Relaxed structures from a DFT study of interstitial H in amorphous In-Ga-Zn oxide (In:Ga:Zn = 1:1:4)

They can include metastable forms and reference structures, such as a clean host or a free molecule. Learned potentials proposed many of the starting structures, and made any amorphous part.

A periodic cell (Ga12HIn12O84Zn48, charge -1), relaxed in HSE06:
157
Lattice="12.4919 0 0 0 12.4919 0 0 0 12.4919" pbc="T T T"
Zn 0.695 6.552 0.128
O 1.855 0.114 0.245
Zn 5.422 10.825 0.245
O 5.636 0.266 0.348
O 9.667 5.956 0.34
O 6.687 4.548 0.402
In 7.504 6.401 0.404
O 5.472 7.541 0.44
O 1.292 4.668 0.51
O 11.354 0.941 0.825
O 8.594 2.108 0.793
O 4.169 4.761 0.758
Zn 3.744 6.756 0.752
O 9.684 8.923 0.918
O 8.472 11.771 1.092
H 5.005 4.704 1.252
Zn 12.075 8.977 1.439
Zn 2.76 11.229 1.397
Ga 7.468 3.324 1.522
Zn 0.354 0.114 1.636
O 3.013 2.352 1.578
Ga 2.603 4.155 1.618
Zn 4.79 1.265 1.781
O 0.885 10.701 1.874
In 9.688 0.783 2.014
Zn 10.189 5.324 2.11
O 0.307 7.093 2.092
O 5.726 10.325 2.113
O 7.398 7.394 2.225
Zn 5.599 8.389 2.176
O 6.082 2.51 2.471
Ga 9.012 8.291 2.481
O 8.434 4.43 2.648
Zn 7.483 11.094 2.585
O 3.606 12.446 2.726
In 2.327 6.933 2.911
O 0.723 1.515 3.139
O 10.767 11.939 3.173
O 1.919 4.549 3.26
O 9.801 6.88 3.289
O 11.572 9.18 3.361
Zn 0.28 3.419 3.538
O 11.101 4.353 3.59
Zn 7.645 5.921 3.628
O 8.458 9.66 3.606
Ga 0.736 9.996 3.59
Zn 4.945 11.394 3.631
Zn 2.624 1.407 3.685
Zn 11.677 7.198 3.698
O 2.093 8.846 3.725
O 9.086 1.703 3.806
O 5.838 5.03 3.816
O 6.689 12.28 3.906
Ga 5.737 3.263 4.134
O 5.114 8.431 4.071
Zn 10.222 10.408 4.138
Zn 12.088 0.341 4.191
Zn 9.342 3.549 4.165
O 4.002 2.803 4.629
Zn 5.109 6.549 4.665
Zn 6.937 8.928 4.73
Ga 7.727 0.949 4.831
O 0.64 11.214 4.899
Zn 2.687 4.369 5.037
O 3.183 6.406 4.987
Zn 3.483 8.985 5.019
O 7.094 7.045 5.139
O 3.997 10.901 5.306
O 6.943 2.557 5.382
O 0.495 3.713 5.558
O 11.763 6.951 5.614
O 2.318 1.053 5.712
O 9.161 4.816 5.766
In 11.279 4.893 5.917
Zn 2.25 11.627 5.935
O 11.714 0.756 5.986
O 10.464 10.016 6.088
O 8.72 0.102 6.167
O 6.883 10.151 6.162
Zn 4.002 1.777 6.315
Zn 0.715 1.964 6.367
Ga 10.992 8.286 6.636
Ga 5.369 11.028 6.569
O 2.644 8.486 6.682
Zn 11.909 11.287 6.668
O 5.339 0.362 6.81
In 7.995 6.383 6.792
Zn 8.6 10.742 6.813
Ga 10.141 0.967 6.944
Zn 8.087 3.356 6.945
Ga 2.853 6.641 6.893
O 2.839 4.695 6.953
O 10.047 2.749 7.229
O 9.51 7.612 7.427
O 1.19 11.184 7.577
O 6.878 4.81 7.655
O 4.426 6.553 7.881
Zn 1.32 4.225 8.02
Zn 4.846 4.541 7.96
O 11.935 4.927 8
O 4.478 2.554 8.127
O 4.686 10.182 8.066
O 12.025 8.569 8.161
In 1.546 9.176 8.246
O 10.869 12.305 8.218
Ga 5.937 1.349 8.26
O 7.601 1.982 8.307
O 0.674 2.185 8.335
Zn 5.234 8.309 8.373
O 7.08 7.536 8.46
Zn 11.339 3.102 8.65
O 1.72 6.936 8.655
O 8.368 10.43 8.723
Zn 0.65 0.193 8.816
Zn 3.931 11.601 9
In 12.109 6.68 9.201
In 8.85 8.468 9.335
Zn 2.875 2.364 9.53
O 5.624 0.012 9.56
O 2.62 0.282 9.599
In 7.045 5.731 9.646
O 2.325 4.313 9.717
Zn 9.876 11.564 9.657
In 3.36 6.239 9.926
Zn 7.182 11.385 9.974
O 8.613 4.499 10.137
O 5.141 5.035 10.092
O 10.24 7.142 10.129
In 8.442 2.392 10.183
O 4.418 8.173 10.172
O 1.552 9.794 10.242
O 10.553 2.564 10.323
O 12.361 11.95 10.563
O 8.567 0.225 10.678
O 10.067 9.951 10.776
Zn 12.068 9.922 10.868
Zn 10.147 5.197 11.02
O 12.116 5.538 10.977
O 7.581 7.304 11.033
Zn 5.173 1.031 11.138
Zn 1.898 11.599 11.071
O 6.627 2.327 11.173
Zn 1.002 4.202 11.158
O 0.976 2.288 11.334
O 3.792 2.343 11.328
Zn 5.978 8.457 11.27
Zn 2.934 8.869 11.331
In 11.683 1.253 11.378
O 6.882 10.197 11.524
Zn 5.337 3.786 11.583
O 2.495 7.003 11.735
Zn 10.384 7.711 12.014
O 12.241 8.403 12.126
Zn 8.832 10.334 12.306
O 3.542 10.427 12.3
Zn 7.56 0.681 12.412
Ga 2.382 1.823 12.409

A periodic cell (Ga12In12O84Zn48), relaxed in r2SCAN:
156
Lattice="12.4919 0 0 0 12.4919 0 0 0 12.4919" pbc="T T T"
Zn 0.648 6.587 0.112
O 1.824 0.098 0.22
O 6.835 4.579 0.211
Zn 5.427 10.853 0.241
O 5.621 0.294 0.347
O 9.709 6.003 0.333
Zn 4.02 6.5 0.259
In 7.537 6.447 0.421
O 5.45 7.667 0.435
O 1.208 4.719 0.547
O 11.346 0.97 0.822
O 8.58 2.143 0.773
O 4.171 4.758 0.808
O 9.739 8.981 0.954
O 8.461 11.801 1.084
Zn 11.911 9.107 1.415
Zn 2.764 11.243 1.363
Ga 7.432 3.385 1.463
Ga 2.627 4.166 1.532
Zn 0.326 0.1 1.609
O 2.951 2.341 1.594
Zn 4.765 1.319 1.755
O 0.87 10.697 1.838
In 9.674 0.827 2.014
Zn 10.192 5.334 2.086
O 0.206 7.012 2.136
O 5.721 10.366 2.119
O 7.357 7.45 2.228
Zn 5.587 8.442 2.178
O 6.085 2.535 2.449
Ga 8.96 8.352 2.485
O 8.411 4.474 2.61
Zn 7.478 11.146 2.58
O 3.588 12.458 2.695
O 0.704 1.518 3.118
O 10.767 11.928 3.129
O 1.94 4.59 3.225
O 9.688 6.891 3.29
In 1.802 6.711 3.4
O 11.574 9.187 3.366
Zn 0.233 3.385 3.483
O 2.165 8.751 3.523
Ga 0.786 9.945 3.533
Zn 2.61 1.408 3.648
O 11.087 4.379 3.578
O 8.439 9.713 3.629
Zn 4.935 11.446 3.619
Zn 7.67 5.957 3.667
Zn 11.499 7.237 3.723
O 9.092 1.722 3.829
O 6.677 12.291 3.924
O 5.894 5.046 3.954
O 5.071 8.409 4.048
Ga 5.732 3.27 4.119
Zn 9.281 3.579 4.141
Zn 12.113 0.287 4.155
Zn 10.218 10.445 4.156
O 3.987 2.792 4.605
Zn 5.116 6.564 4.709
Zn 6.901 8.979 4.727
Ga 7.719 0.962 4.842
O 0.685 11.152 4.856
O 3.149 6.33 4.971
Zn 3.458 9.006 4.957
Zn 2.655 4.239 5.082
O 7.089 7.118 5.151
O 3.972 10.899 5.271
O 6.912 2.551 5.399
O 0.534 3.713 5.483
O 11.794 6.942 5.604
O 2.305 1.066 5.683
O 9.111 4.848 5.724
O 11.724 0.719 5.944
In 11.247 4.846 5.91
Zn 2.245 11.645 5.926
O 10.457 10.026 6.085
O 8.726 0.097 6.157
O 6.84 10.14 6.212
Zn 3.994 1.77 6.308
Zn 0.693 1.963 6.334
O 2.486 8.453 6.526
Ga 10.997 8.293 6.633
Ga 5.317 11.025 6.574
Zn 11.902 11.279 6.672
O 5.311 0.359 6.816
In 7.961 6.403 6.811
Zn 8.574 10.755 6.816
Ga 10.15 0.988 6.907
Zn 8.07 3.376 6.927
Ga 2.796 6.64 6.892
O 2.811 4.696 6.979
O 10.079 2.795 7.128
O 9.523 7.603 7.431
O 1.184 11.223 7.562
O 6.846 4.812 7.67
O 4.414 6.595 7.809
Zn 4.846 4.561 7.928
Zn 1.3 4.17 8.049
O 11.934 4.933 7.973
O 4.541 10.161 8.034
O 4.48 2.576 8.113
O 12.032 8.608 8.149
In 1.574 9.216 8.209
O 10.877 12.353 8.212
Ga 5.949 1.367 8.252
O 7.627 1.987 8.292
O 0.61 2.208 8.293
Zn 5.235 8.33 8.364
O 7.056 7.552 8.474
Zn 11.287 3.131 8.641
O 1.725 6.973 8.631
O 8.379 10.463 8.729
Zn 0.62 0.241 8.796
Zn 3.902 11.637 8.987
In 12.091 6.703 9.167
In 8.837 8.488 9.338
O 5.615 0.015 9.547
Zn 2.933 2.401 9.545
O 2.602 0.34 9.577
O 2.299 4.316 9.739
In 7.014 5.728 9.695
Zn 9.9 11.594 9.657
In 3.327 6.244 9.875
O 8.657 4.544 10.049
Zn 7.201 11.437 9.977
O 5.092 5.059 10.14
O 10.243 7.176 10.135
In 8.41 2.441 10.21
O 4.416 8.167 10.173
O 1.549 9.801 10.231
O 10.534 2.617 10.32
O 12.35 11.955 10.537
O 8.585 0.256 10.691
Zn 12.085 9.923 10.85
O 10.088 9.976 10.793
Zn 10.155 5.214 11.003
O 12.119 5.57 10.955
O 7.582 7.356 11.042
Zn 1.884 11.619 11.031
Zn 5.158 1.05 11.123
O 6.572 2.371 11.162
Zn 0.968 4.21 11.186
Zn 5.995 8.534 11.229
O 0.944 2.303 11.333
Zn 2.94 8.898 11.334
In 11.641 1.259 11.357
O 3.772 2.353 11.362
O 6.905 10.241 11.526
Zn 5.242 3.841 11.75
O 2.471 7.041 11.76
Zn 10.385 7.743 12.004
O 12.252 8.416 12.168
Zn 8.857 10.393 12.298
O 3.557 10.456 12.272
Zn 7.535 0.718 12.412
Ga 2.343 1.812 12.407
